Relaxed structures: In0.9375Ga0.0625As/In0.8125Al0.1875As on In0.875Al0.125As(001)

Each layer is strained to the substrate's lattice, and an alloy is one quasirandom cell.

A superlattice of the two layers (Al5As48GaIn42), relaxed in r2SCAN:
96
Lattice="8.5334 0 0 0 8.5334 0 0 0 36.1715" pbc="T T T"
In 8.516 8.51 0.72
In 4.283 4.291 0.773
In 8.514 4.287 0.756
In 4.283 8.51 0.762
As 6.412 0 2.294
As 2.127 4.275 2.283
As 6.404 4.266 2.312
As 2.122 8.524 2.266
In 2.129 2.129 3.826
In 6.404 2.129 3.832
In 2.129 6.404 3.817
In 6.404 6.404 3.826
As 4.266 6.403 5.342
As 4.277 2.131 5.373
As 8.523 2.132 5.381
As 0.001 6.402 5.351
In 4.288 4.286 6.895
In 8.512 4.285 6.899
In 4.288 8.515 6.898
In 8.512 8.516 6.902
As 2.134 0.001 8.391
As 2.134 4.267 8.393
As 6.401 4.366 8.481
As 6.399 8.435 8.48
In 2.132 2.132 9.914
In 6.402 2.132 9.913
In 2.132 6.402 9.914
Ga 6.402 6.403 9.914
As 4.365 6.402 11.342
As 0 2.125 11.44
As 4.267 2.132 11.43
As 8.435 6.409 11.352
In 4.286 4.288 12.918
In 8.515 4.288 12.921
In 4.285 8.513 12.925
In 8.514 8.512 12.955
As 2.135 4.277 14.435
As 6.382 0.001 14.498
As 6.4 4.266 14.465
As 2.151 8.524 14.467
In 2.157 2.149 16.003
In 6.379 2.149 16.011
In 2.156 6.386 15.996
In 6.378 6.385 16.004
As 8.526 2.121 17.518
As 0.001 6.412 17.489
As 4.278 2.237 17.598
As 4.266 6.297 17.569
Al 4.284 4.286 19.006
In 8.512 4.283 19.007
In 4.285 8.517 19.008
In 8.508 8.516 19.052
As 2.236 4.27 20.383
As 2.152 0.002 20.519
As 6.294 4.369 20.474
As 6.373 8.432 20.608
In 2.179 2.177 21.975
In 6.359 2.171 21.971
In 2.173 6.36 21.978
Al 6.36 6.361 21.975
As 8.432 6.383 23.346
As 0.002 2.141 23.435
As 4.369 6.294 23.469
As 4.27 2.235 23.561
Al 4.285 4.284 24.932
In 8.518 4.285 24.93
In 4.283 8.511 24.934
In 8.516 8.508 24.928
As 2.237 4.279 26.331
As 6.296 4.266 26.359
As 6.39 0 26.481
As 2.142 8.526 26.452
In 2.177 2.176 27.945
In 2.176 6.361 27.938
In 6.359 6.359 27.944
In 6.362 2.175 27.951
As 8.526 2.152 29.431
As 0.001 6.379 29.401
As 4.267 6.295 29.535
As 4.28 2.239 29.563
In 8.508 8.515 30.928
Al 4.284 4.285 30.971
In 8.511 4.283 30.964
In 4.286 8.518 30.963
As 2.232 4.269 32.348
As 2.121 0.001 32.429
As 6.298 4.368 32.439
As 6.406 8.432 32.52
In 2.151 2.158 33.912
In 6.383 2.154 33.909
In 2.148 6.378 33.914
Al 6.383 6.38 33.911
As 8.431 6.377 35.32
As 0 2.152 35.411
As 4.369 6.4 35.357
As 4.267 2.134 35.451
